Relaxed structures: amorphous Ge18Te66Se16

A learned potential made each cell by melting and quenching, and DFT then relaxed it at 0 K.

A cell of the glass, with its volume free (18 Ge, 16 Se and 66 Te atoms), relaxed in r2SCAN+rVV10:
100
Lattice="15.1434 0 0 0 15.1434 0 0 0 15.1434" pbc="T T T"
Te 0.069 10.266 0.282
Te 4.449 12.026 0.59
Te 0.502 2.563 0.658
Te 9.203 7.84 0.871
Te 8.761 11.296 1.05
Te 12.968 2.319 1.244
Te 10.08 5.222 1.192
Ge 11.624 8.74 1.224
Te 1.106 14.111 1.335
Te 3.236 8.029 1.389
Se 12.447 13.396 1.423
Ge 2.37 10.517 1.475
Te 3.99 4.306 1.551
Te 13.2 6.696 1.602
Te 5.939 8.45 1.614
Te 6.735 3.406 1.675
Se 6.984 14.372 1.725
Te 0.981 4.951 1.963
Ge 6.149 1.185 2.841
Te 14.973 8.372 3.064
Se 12.153 9.998 3.207
Ge 10.067 11.092 3.258
Se 3.856 0.859 3.38
Ge 0.919 13.162 3.721
Ge 3.66 3.199 3.883
Te 9.705 4.74 3.897
Te 13.165 2.376 4.011
Ge 7.696 13.879 3.961
Te 2.409 11.016 4.056
Te 5.95 7.335 4.366
Te 10.23 13.429 4.351
Se 13.895 12.578 4.519
Ge 12.295 4.953 4.566
Te 3.253 6.966 4.67
Te 8.749 9.267 4.68
Se 6.136 12.199 4.686
Te 1.28 3.852 4.775
Se 7.45 0.921 4.853
Se 1.28 15.047 5.17
Se 5.396 3.71 5.441
Te 14.841 7.215 5.71
Ge 14.435 14.209 6.187
Ge 7.545 11.087 6.251
Te 12.325 0.535 6.512
Te 10.543 8.656 6.757
Te 14.48 9.813 6.779
Te 11.729 4.093 7.116
Se 5.148 0.219 7.188
Te 8.963 3.904 7.249
Ge 4.45 2.521 7.266
Te 9.202 12.766 7.428
Te 1.909 2.757 7.534
Te 2.983 6.725 7.474
Te 2.382 12.269 7.597
Te 8.287 7.378 7.774
Te 6.301 9.527 7.914
Te 8.964 1.331 8.155
Te 14.944 13.014 8.465
Te 5.213 6.034 8.935
Te 11.966 14.115 8.924
Se 5.778 3.443 9.037
Te 3.61 14.405 9.025
Te 11.793 6.012 9.436
Te 14.069 8.842 9.368
Te 5.479 12.09 9.382
Se 13.984 2.353 9.588
Te 8.027 12.765 9.992
Te 0.998 5.448 10.342
Te 2.823 9.561 10.501
Te 11.036 9.686 10.451
Ge 12.34 0.956 10.644
Ge 13.694 4.5 10.563
Te 9.905 1.983 10.869
Te 0.289 10.621 10.992
Te 7.961 5.745 11.195
Te 5.796 0.757 11.252
Te 12.338 12.131 11.483
Se 1.759 1.881 11.615
Te 6.912 8.316 11.656
Te 11.995 7.234 12.13
Se 2.188 13.28 12.299
Te 9.067 9.81 12.504
Ge 3.877 1.966 12.648
Te 0.709 6.808 12.743
Te 13.471 14.82 12.695
Se 6.159 13.902 12.835
Te 3.144 8.245 12.907
Te 4.351 4.502 13.015
Te 13.127 4.715 13.143
Ge 1.007 0.216 13.266
Te 9.866 13.915 13.306
Te 7.067 4.408 13.464
Te 10.65 2.929 13.588
Ge 3.955 13.762 13.742
Te 5.702 10.12 14.035
Te 12.177 10.186 14.162
Se 3.751 0.796 14.747
Te 9.468 0.812 15.089
Ge 10.959 12.328 15.116
Ge 14.358 12.865 15.065

A cell of the glass, with its volume free (18 Ge, 16 Se and 66 Te atoms), relaxed in r2SCAN+rVV10:
100
Lattice="15.2138 0 0 0 15.2138 0 0 0 15.2138" pbc="T T T"
Te 4.66 9.657 0.161
Se 10.364 1.216 0.307
Te 7.547 8.954 0.282
Te 9.405 12.635 0.48
Te 6.877 2.425 0.656
Se 0.868 13.845 0.712
Te 4.903 0.565 1.627
Te 0.424 4.906 1.728
Te 12.643 11.466 1.749
Te 15.156 2.21 1.763
Se 7.048 6.698 1.781
Se 10.599 8.289 1.834
Te 3.525 7.85 1.973
Te 12.392 14.134 2.234
Te 12.704 4.959 2.324
Te 14.778 8.34 2.258
Te 1.892 11.947 2.431
Te 8.452 11.402 2.772
Se 9.962 4.562 2.888
Ge 9.104 6.74 2.899
Te 3.716 3.011 3.142
Ge 12.458 7.453 3.069
Ge 14.789 10.854 3.064
Te 1.639 1.284 3.815
Se 8.215 0.299 3.966
Te 3.159 9.614 4.078
Te 11.833 2.003 4.231
Te 2.44 5.348 4.31
Ge 7.531 13.246 4.392
Te 6.286 8.922 4.623
Te 4.931 13.283 4.718
Ge 10.242 0.232 5.208
Te 8.751 7.522 5.388
Te 11.86 7.726 5.621
Te 13.771 0.596 5.738
Te 14.386 10.925 5.667
Te 11.112 13.054 5.661
Te 5.584 3.015 5.773
Te 14.678 6.854 6.029
Te 14.668 4.063 6.239
Te 4.44 5.508 6.349
Ge 9.379 3.436 6.495
Te 1.529 11.885 6.638
Te 2.921 0.979 6.698
Te 8.575 12.577 6.704
Ge 5.747 9.767 7.005
Te 5.202 12.337 7.268
Se 9.962 1.101 7.527
Te 0.882 14.475 7.571
Te 3.516 8.541 7.736
Ge 12.382 1.306 7.9
Se 10.728 4.845 8.04
Ge 12.837 3.77 8.115
Te 7.146 3.444 8.163
Te 0.075 8.028 8.504
Te 4.974 0.354 8.757
Te 7.02 6.78 9.025
Te 7.455 9.557 8.953
Te 4.239 3.027 9.597
Te 13.099 11.405 9.565
Ge 4.599 7.431 9.836
Te 12.919 8.617 9.756
Te 12.91 14.819 9.797
Se 3.013 5.623 10.018
Te 1.549 2.387 10.051
Te 13.941 4.544 10.312
Te 3.119 14.151 10.318
Se 1.498 10.048 10.432
Te 8.299 14.069 10.684
Te 11.398 5.604 11.206
Ge 10.714 15.033 11.32
Te 10.496 2.447 11.48
Ge 14.878 11.249 11.473
Te 4.677 12.211 11.51
Se 6.249 1.903 11.919
Se 4.676 8.54 11.962
Se 0.619 13.411 12.094
Te 8.243 5.521 12.331
Ge 2.839 5.406 12.433
Ge 2.353 9.011 12.396
Te 1.456 3.183 12.76
Te 8.369 8.301 12.861
Te 7.683 0.021 13.09
Se 1.243 7.01 13.121
Te 11.321 9.3 13.117
Te 11.534 13.304 13.171
Te 13.85 1.234 13.462
Te 12.192 6.723 13.593
Te 14.004 10.156 13.632
Se 4.868 5.227 13.651
Te 7.869 11.352 13.743
Ge 5.223 2.84 13.872
Te 4.498 13.484 13.927
Ge 10.785 2.989 14.009
Ge 1.945 12.867 14.081
Se 13.12 3.491 14.401
Te 3.054 1.672 14.736
Te 1.832 10.275 14.687
Te 9.048 4.757 14.919
Ge 12.23 15.067 14.977

A cell of the glass, with its volume free (18 Ge, 16 Se and 66 Te atoms), relaxed in r2SCAN+rVV10:
100
Lattice="15.2255 0 0 0 15.2255 0 0 0 15.2255" pbc="T T T"
Te 6.183 14.723 0.19
Te 14.54 10.684 0.338
Te 13.313 14.643 0.655
Te 4.101 7.95 0.829
Te 13.022 3.666 0.966
Ge 10.618 9.23 1.03
Se 12.313 7.515 1.055
Te 9.3 12.879 1.276
Te 14.824 1.615 1.543
Se 2.324 4.101 1.503
Te 8.52 3.191 1.644
Te 8.196 8.428 1.661
Ge 4.094 2.446 1.789
Te 5.331 11.835 2.192
Se 0.534 7.241 2.26
Te 2.907 0.205 2.562
Te 11.104 11.244 2.632
Te 6.793 4.971 2.935
Ge 14.972 11.059 2.864
Ge 13.579 7.601 3.08
Te 4.195 7.253 3.479
Se 2 10.623 3.512
Se 6.974 0.089 3.585
Ge 8.303 13.322 3.646
Te 14.439 13.51 3.65
Ge 4.924 14.01 3.578
Te 11.446 0.722 3.895
Ge 1.816 8.29 3.984
Te 9.822 2.866 4.138
Te 5.17 3.087 4.086
Te 10.284 6.113 4.225
Se 13.449 9.714 4.191
Te 6.942 11.21 4.477
Te 12.944 5.791 4.819
Te 9.617 8.846 5.444
Te 10.17 13.663 5.45
Te 0.415 1.944 5.453
Te 4.8 13.217 6.118
Te 0.272 12.762 6.188
Te 0.992 7.825 6.438
Te 4.911 8.879 6.413
Te 2.183 5.421 6.581
Te 3.735 0.449 6.812
Ge 1.186 15.107 6.847
Te 13.38 2.38 6.938
Te 8.948 11.311 6.86
Te 4.918 6.224 6.963
Te 8.106 0.94 7.064
Se 6.59 2.983 7.532
Te 9.48 5.302 7.545
Te 13.094 10.523 7.602
Ge 9.84 7.856 7.814
Te 11.858 15.086 8.05
Te 2.672 11.65 8.521
Se 12.002 8.479 8.772
Te 5.133 10.347 8.771
Te 13.563 5.679 8.99
Te 14.578 3.066 9.371
Te 7.771 8.336 9.411
Te 0.711 15.133 9.423
Ge 8.808 0.848 9.561
Te 9.888 13.727 9.59
Ge 5.997 2.781 9.84
Ge 13.561 14.197 9.795
Te 3.442 2.491 9.914
Ge 9.066 4.795 10.116
Te 12.925 11.668 10.14
Se 2.132 5.893 10.433
Te 10.481 2.641 10.506
Te 8.777 10.683 10.464
Se 6.814 0.787 10.844
Se 6.773 4.78 10.859
Te 1.407 11.455 11.06
Te 15.02 8.925 11.391
Te 13.605 6.235 11.654
Ge 2.734 4.094 11.829
Te 10.082 6.585 11.782
Te 5.599 12.181 11.78
Se 13.442 15.069 12.004
Ge 1.806 7.487 12.152
Se 4.013 8.425 12.426
Ge 3.517 10.74 12.438
Se 3.21 15.016 12.42
Te 0.546 2.943 12.743
Te 9.75 14.604 12.961
Te 8.222 10.61 13.149
Te 12.107 13.117 13.106
Se 4.404 4.895 13.394
Te 12.079 2.932 13.731
Te 10.87 9.796 13.723
Ge 4.522 13.594 13.741
Te 9.569 5.227 14.161
Se 0.951 6.538 14.162
Te 1.701 0.949 14.287
Te 7.401 6.865 14.737
Te 5.577 2.103 14.815
Te 3.168 11.598 14.87
Te 0.339 13.176 14.858
Te 10.277 1.1 15.018
Ge 2.984 5.738 15.123

A cell of the glass, with its volume free (18 Ge, 16 Se and 66 Te atoms), relaxed in r2SCAN+rVV10:
100
Lattice="15.0743 0 0 0 15.0743 0 0 0 15.0743" pbc="T T T"
Te 5.902 13.951 0.184
Te 2.744 4.939 0.514
Te 0.329 0.448 0.851
Te 8.787 0.507 0.853
Se 11.552 9.916 0.889
Te 0.252 3.721 0.959
Ge 10.258 5.981 1.028
Te 14.99 12.711 1.024
Te 6.346 11.29 1.39
Te 11.276 1.697 1.51
Te 4.129 2.799 1.549
Te 5.763 6.968 1.653
Te 3.664 10.785 1.978
Te 12.821 6.055 2.208
Te 4.144 14.742 2.281
Ge 12.666 8.563 2.552
Se 9.206 4.437 2.753
Te 8.778 8.514 2.89
Se 14.729 9.719 2.873
Se 1.252 13.024 3.161
Te 7.807 1.111 3.321
Ge 4.394 8.567 3.263
Se 11.816 14.969 3.375
Te 0.531 3.963 3.724
Se 2.576 7.123 3.763
Ge 11.441 11.944 4.005
Se 9.035 12.377 3.997
Te 2.747 2.352 4.067
Ge 8.589 6.218 4.158
Te 5.084 13.016 4.348
Ge 9.609 14.646 4.313
Te 10.959 9.197 4.503
Ge 0.882 8.571 4.615
Te 6.115 5.534 4.727
Te 11.452 3.747 5.041
Se 5.624 9.536 5.049
Te 14.668 13.361 5.073
Se 2.156 10.232 5.754
Te 14.503 7.134 6.151
Te 3.35 14.207 6.275
Te 14.313 1.11 6.431
Te 9.107 2.879 6.377
Ge 5.917 7.574 6.366
Te 5.426 1.601 6.494
Te 9.859 6.209 6.467
Ge 0.352 11.415 6.704
Te 9.81 0.236 6.801
Te 13.316 9.77 6.842
Te 11.902 12.495 6.772
Ge 4.42 4.155 6.95
Te 13.267 3.695 7.143
Te 8.131 8.147 7.585
Se 3.911 7.353 7.67
Se 4.564 10.876 8.283
Te 1.226 0.73 8.369
Te 2.033 3.502 8.378
Te 9.958 11.349 8.375
Te 6.722 13.546 8.509
Ge 4.026 13.245 8.828
Te 6.346 4.545 8.932
Te 6.524 1.226 9.02
Te 0.767 12.525 8.973
Te 0.67 8.215 9.381
Te 10.544 3.249 9.698
Ge 4.902 6.551 9.708
Ge 13.886 10.119 9.783
Te 11.539 8.34 9.995
Te 10.154 13.722 10.031
Ge 4.38 9.967 10.451
Ge 3.695 3.441 10.567
Se 6.12 8.339 10.736
Te 13.343 4.219 10.907
Se 3.198 5.816 11.124
Te 9.354 5.426 11.279
Te 7.65 12.835 11.335
Te 4.141 0.117 11.412
Te 2.073 9.32 11.471
Ge 11.919 6.3 11.571
Te 14.945 0.675 11.655
Te 10.838 1.293 11.66
Te 12.378 12.532 11.66
Te 10.01 9.748 12.229
Te 8.036 1.447 12.441
Te 1.697 2.634 12.5
Te 5.056 11.489 12.528
Te 2.809 13.152 12.655
Te 0.201 4.988 12.867
Te 14.265 10.533 12.864
Ge 8.753 3.805 13.384
Te 8.426 7.348 13.547
Te 5.234 1.558 13.688
Ge 12.176 9.27 13.745
Se 12.596 6.919 13.783
Te 8.925 11.929 14.027
Te 11.285 13.604 13.985
Te 13.453 1.038 14.081
Se 6.955 5.076 14.153
Te 5.157 8.187 14.255
Se 10.808 3.914 14.558
Te 2.662 9.108 14.975

A cell of the glass, with its volume free (18 Ge, 16 Se and 66 Te atoms), relaxed in r2SCAN+rVV10:
100
Lattice="15.2312 0 0 0 15.2312 0 0 0 15.2312" pbc="T T T"
Te 10.596 14.192 0.064
Te 2.457 12.726 0.224
Te 14.562 9.222 0.3
Te 10.283 6.212 0.553
Te 4.067 0.905 0.772
Te 0.811 3.425 0.825
Te 5.037 12.002 0.762
Te 9.708 1.443 0.897
Se 10.709 10.272 1.014
Te 15.175 14.937 0.985
Ge 3.12 4.702 1.279
Te 2.475 7.206 1.604
Te 11.957 4.06 1.862
Te 5.944 14.551 1.868
Ge 4.899 7.961 2.333
Ge 10.561 8.247 2.251
Ge 13.703 5.92 2.376
Te 14.299 12.853 2.624
Te 1.847 0.901 2.748
Te 6.845 6.27 2.811
Te 1.523 11.67 2.986
Se 9.041 1.711 3.372
Te 13.363 1.975 3.443
Te 4.268 3.581 3.419
Te 7.378 10.536 3.404
Ge 8.445 8.196 3.571
Se 0.328 5.108 3.693
Te 12.636 7.844 3.748
Te 4.581 9.678 4.331
Te 3.205 13.889 4.404
Se 11.076 14.202 4.473
Ge 11.068 1.323 4.614
Te 10.232 10.977 4.658
Te 1.906 8.502 4.989
Te 3.313 5.534 5.196
Ge 14.524 3.589 5.275
Te 12.978 11.053 5.516
Te 4.604 0.883 5.776
Se 9.007 7.477 5.829
Te 15.043 14.47 5.826
Ge 9.704 4.324 5.922
Se 1.324 2.676 6.215
Ge 12.642 13.557 6.173
Te 7.121 3.384 6.285
Te 5.627 6.859 6.262
Te 1.139 10.682 6.565
Te 6.617 14.325 6.575
Se 10.795 2.183 6.754
Te 14.398 7.154 6.781
Ge 9.528 9.629 6.781
Te 3.419 12.123 6.842
Te 12.864 4.849 6.925
Ge 0.415 0.999 7.679
Te 7.463 10.775 7.903
Se 4.039 8.082 8.017
Se 11.462 13.812 8.197
Te 6.276 5.032 8.289
Te 11.617 9.643 8.341
Te 10.038 5.501 8.42
Te 7.933 0.283 8.637
Te 4.087 2.251 8.825
Se 1.801 5.111 8.85
Se 13.768 1.761 8.912
Ge 0.21 6.836 9.14
Ge 5.722 9.315 9.206
Te 2.294 0.187 9.305
Ge 13.035 14.848 9.633
Te 1.581 8.952 9.93
Te 4.392 11.479 9.881
Se 14.842 13.321 10.012
Te 10.31 3.374 10.148
Te 10.112 8.594 10.39
Te 6.638 14.065 10.737
Te 7.634 3.106 10.856
Te 13.67 6.278 10.915
Ge 2.176 5.062 11.178
Te 6.475 7.843 11.207
Te 4.096 3.292 11.438
Te 9.416 11.039 11.653
Te 11.579 15.126 11.723
Te 15.147 4.152 12.196
Te 2.347 7.526 12.182
Ge 0.105 13.854 12.318
Ge 7.185 9.969 12.547
Te 5.106 11.631 12.623
Te 2.675 14.059 12.667
Se 7.622 0.069 12.776
Te 13.978 0.802 12.992
Te 12.216 11.663 12.966
Te 8.058 4.53 13.267
Te 11.06 7.438 13.379
Se 14.771 11.975 13.636
Te 1.611 2.021 13.803
Te 8.278 13.208 14.148
Se 4.434 4.763 14.529
Ge 12.182 9.54 14.506
Se 7.569 9.402 14.827
Te 6.433 3.165 14.991
Te 5.065 8.775 15.097
Te 14.706 6.502 15.22

A cell of the glass, with its volume free (18 Ge, 16 Se and 66 Te atoms), relaxed in r2SCAN+rVV10:
100
Lattice="15.2584 0 0 0 15.2584 0 0 0 15.2584" pbc="T T T"
Te 5.829 9.567 0.331
Te 1.906 10.503 0.265
Ge 4.956 0.444 0.48
Te 2.775 14.226 0.543
Ge 0.664 4.636 0.747
Te 6.848 4.496 0.778
Te 10.202 2.004 0.941
Te 7.184 14.311 0.857
Te 12.512 0.536 1.089
Ge 4.419 3.979 1.464
Te 10.793 5.166 1.518
Te 15.232 6.81 1.945
Te 11.135 11.53 2.177
Te 13.957 11.699 2.321
Se 4.482 1.803 2.388
Te 11.006 7.861 2.429
Te 0.559 2.633 2.459
Ge 3.994 7.369 2.635
Te 8.461 0.615 2.693
Te 6.468 8.195 2.907
Te 5.122 11.736 2.911
Se 3.578 5.142 3.349
Se 2.552 8.787 3.812
Te 14.495 13.97 3.789
Ge 10.598 4.443 3.989
Te 3.648 13.763 4.149
Se 8.372 3.686 4.318
Te 12.007 2.272 4.367
Te 13.911 9.828 4.621
Te 7.369 12.376 4.82
Te 15.025 3.937 4.904
Ge 4.573 9.882 4.861
Te 11.735 13.94 4.893
Te 6.45 6.232 5.431
Se 8.146 10.026 5.399
Te 10.85 6.551 5.505
Te 2.451 1.34 5.57
Te 7.207 0.438 6.06
Ge 8.676 2.521 6.396
Te 15.095 11.51 6.387
Te 3.252 11.892 6.362
Te 15.074 1.076 6.473
Te 1.936 4.762 6.512
Te 9.277 13.689 6.803
Ge 8.619 6.143 6.883
Te 0.897 7.266 6.943
Ge 12.802 12.71 6.942
Te 11.202 2.188 6.967
Te 4.936 7.757 7.33
Ge 7.05 9.389 7.474
Te 10.75 11.173 7.659
Te 3.555 0.134 7.792
Te 13.286 4.83 8.168
Te 7.986 4.051 8.393
Se 8.849 8.018 8.382
Te 0.526 14.348 8.447
Te 2.909 9.734 8.57
Se 13.166 14.212 8.767
Te 6.923 11.474 9.004
Ge 14.779 6.729 9.104
Te 3.857 2.363 9.48
Te 13.474 8.959 9.475
Te 6.673 0.834 9.844
Ge 4.555 11.048 9.998
Se 3.529 13.2 10.16
Se 8.89 14.646 10.234
Te 11.474 11.773 10.31
Te 6.913 6.687 10.437
Se 15.225 2.04 10.587
Te 12.174 4.376 10.633
Se 0.725 5.991 11.088
Te 11.383 7.519 11.065
Te 0.64 10.371 11.187
Te 9.819 9.93 11.501
Ge 14.622 4.12 11.609
Te 2.215 1.79 11.744
Te 5.193 5.116 11.989
Ge 9.862 0.237 12.204
Se 12.085 1.14 12.162
Te 9.041 5.961 12.162
Te 4.779 9.83 12.31
Ge 6.421 0.612 12.446
Te 3.336 13.589 12.767
Ge 2.495 10.931 13.013
Te 13.792 10.928 12.996
Te 6.096 13.293 13.101
Se 8.357 1.658 13.325
Se 10.438 13.56 13.53
Se 4.799 1.832 13.729
Ge 12.433 14.808 13.938
Te 7.856 7.953 14.047
Te 14.688 13.429 13.956
Te 14.256 3.615 14.193
Ge 6.006 6.16 14.243
Te 10.79 10.655 14.828
Te 1.049 1.056 14.864
Se 2.881 4.585 14.9
Te 11.704 7.994 14.967
Te 3.855 7.507 15.137
Te 14.777 8.79 15.197
